Relaxed structures: Fm-3m Ag(110) on Pnma CaZrO3(001)

4 cells of Ag(110) on 1 of CaZrO3(001), with [1-10] along [100]; the film is strained by −0.1% and −2.0% in the plane and +1.5% along its normal. The learned potential PET-MAD placed the film on the substrate, for up to three pairs of terminations. DFT then relaxed up to 6 Å on each side of the interface, with the rest of the substrate held and the rest of the film rigid, and the same atoms of each slab alone.

The interface (Ag32Ca14O42Zr14), relaxed in r2SCAN+rVV10:
102
Lattice="5.7655 0 0 0 7.9986 0 0 0 44.8" pbc="T T F"
O 2.029 0.068 7.129
O 2.03 3.935 7.131
O 5.543 6.001 7.32
Ca 3.173 6.002 7.638
Ca 3.115 2.001 7.851
O 5.495 2.001 7.918
Zr 0.277 4.067 7.957
Zr 0.278 7.933 7.957
O 4.092 4.366 9.059
O 4.093 7.634 9.06
O 1.03 4.343 9.762
O 1.03 7.654 9.761
O 2.599 2 10.084
Zr 2.924 0.001 10.691
Zr 2.924 3.998 10.691
Ca 5.446 5.999 10.674
Ca 0.325 2 10.849
O 3.122 5.999 11.304
O 4.588 0.486 11.846
O 4.587 3.514 11.847
O 1.732 0.454 12.411
O 1.732 3.545 12.411
O 0.239 5.999 12.91
Ca 3.185 2 13.432
Zr 0 0 13.507
Zr 0 3.999 13.507
Ca 2.581 5.999 13.582
O 5.527 2 14.104
O 4.034 4.454 14.604
O 4.034 7.544 14.604
O 1.151 4.454 15.197
O 1.151 7.544 15.197
O 2.644 2 15.696
Ca 5.464 5.999 16.218
Zr 2.883 0 16.293
Zr 2.883 3.999 16.293
Ca 0.302 2 16.368
O 3.122 5.999 16.89
O 4.615 0.454 17.39
O 4.615 3.545 17.39
O 1.732 0.454 17.983
O 1.732 3.545 17.983
O 0.239 5.999 18.482
Ca 3.185 2 19.004
Zr 0 0 19.079
Zr 0 3.999 19.079
Ca 2.581 5.999 19.154
O 5.527 2 19.677
O 4.034 4.454 20.175
O 4.034 7.544 20.175
O 1.183 4.473 20.751
O 1.183 7.524 20.751
O 2.66 2 21.287
Ca 5.476 5.999 21.794
Ca 0.349 2.001 21.898
Zr 2.87 4.002 21.884
Zr 2.87 7.996 21.883
O 3.165 5.999 22.503
O 4.756 0.356 22.796
O 4.756 3.644 22.796
O 1.703 0.366 23.544
O 1.702 3.633 23.543
O 0.237 5.999 24.387
Zr 5.562 0.058 24.574
Zr 5.561 3.942 24.575
Ca 2.614 6 24.737
Ca 2.586 2 25.007
O 0.191 2 25.171
O 3.76 4.08 25.407
O 3.76 7.919 25.407
Ag 1.184 4.041 27.62
Ag 4.074 4.027 27.613
Ag 1.184 7.959 27.62
Ag 4.074 7.973 27.613
Ag 2.622 2.001 28.966
Ag 5.519 2.001 28.975
Ag 2.623 6 29.021
Ag 5.517 6 29.006
Ag 1.19 0.015 30.497
Ag 4.076 0.011 30.462
Ag 1.19 3.986 30.497
Ag 4.076 3.99 30.461
Ag 2.635 2.001 31.944
Ag 5.514 2.001 31.944
Ag 2.633 6 31.935
Ag 5.517 6 31.937
Ag 1.192 0.001 33.42
Ag 4.075 0.001 33.42
Ag 1.192 4 33.42
Ag 4.075 4 33.42
Ag 2.638 2 34.869
Ag 5.521 2 34.869
Ag 2.638 6 34.869
Ag 5.521 6 34.869
Ag 1.195 0.001 36.373
Ag 4.078 0.001 36.373
Ag 1.195 4 36.373
Ag 4.078 4 36.373
Ag 2.635 2 37.732
Ag 5.517 2 37.732
Ag 2.635 5.999 37.732
Ag 5.517 5.999 37.732

The strained slab of Fm-3m Ag(110) alone (Ag32), relaxed in r2SCAN+rVV10:
32
Lattice="5.7655 0 0 0 7.9986 0 0 0 24" pbc="T T F"
Ag 4.08 3.993 6.949
Ag 1.193 0.008 6.952
Ag 4.074 0.011 6.951
Ag 1.194 4 6.953
Ag 2.635 2.003 8.32
Ag 5.518 2.003 8.319
Ag 2.638 5.998 8.306
Ag 5.516 6.004 8.308
Ag 4.079 0.001 9.825
Ag 1.195 4.005 9.824
Ag 4.077 4.004 9.823
Ag 1.198 7.998 9.824
Ag 2.637 2.001 11.27
Ag 5.52 2.001 11.27
Ag 2.634 5.999 11.271
Ag 5.516 5.998 11.269
Ag 1.195 3.998 12.739
Ag 4.077 3.998 12.739
Ag 1.195 7.997 12.739
Ag 4.077 7.997 12.739
Ag 2.641 1.998 14.188
Ag 5.523 1.998 14.188
Ag 2.641 5.997 14.188
Ag 5.523 5.997 14.188
Ag 1.198 3.998 15.692
Ag 4.081 3.998 15.692
Ag 1.198 7.997 15.692
Ag 4.081 7.997 15.692
Ag 2.637 1.998 17.052
Ag 5.52 1.998 17.052
Ag 2.637 5.997 17.052
Ag 5.52 5.997 17.052
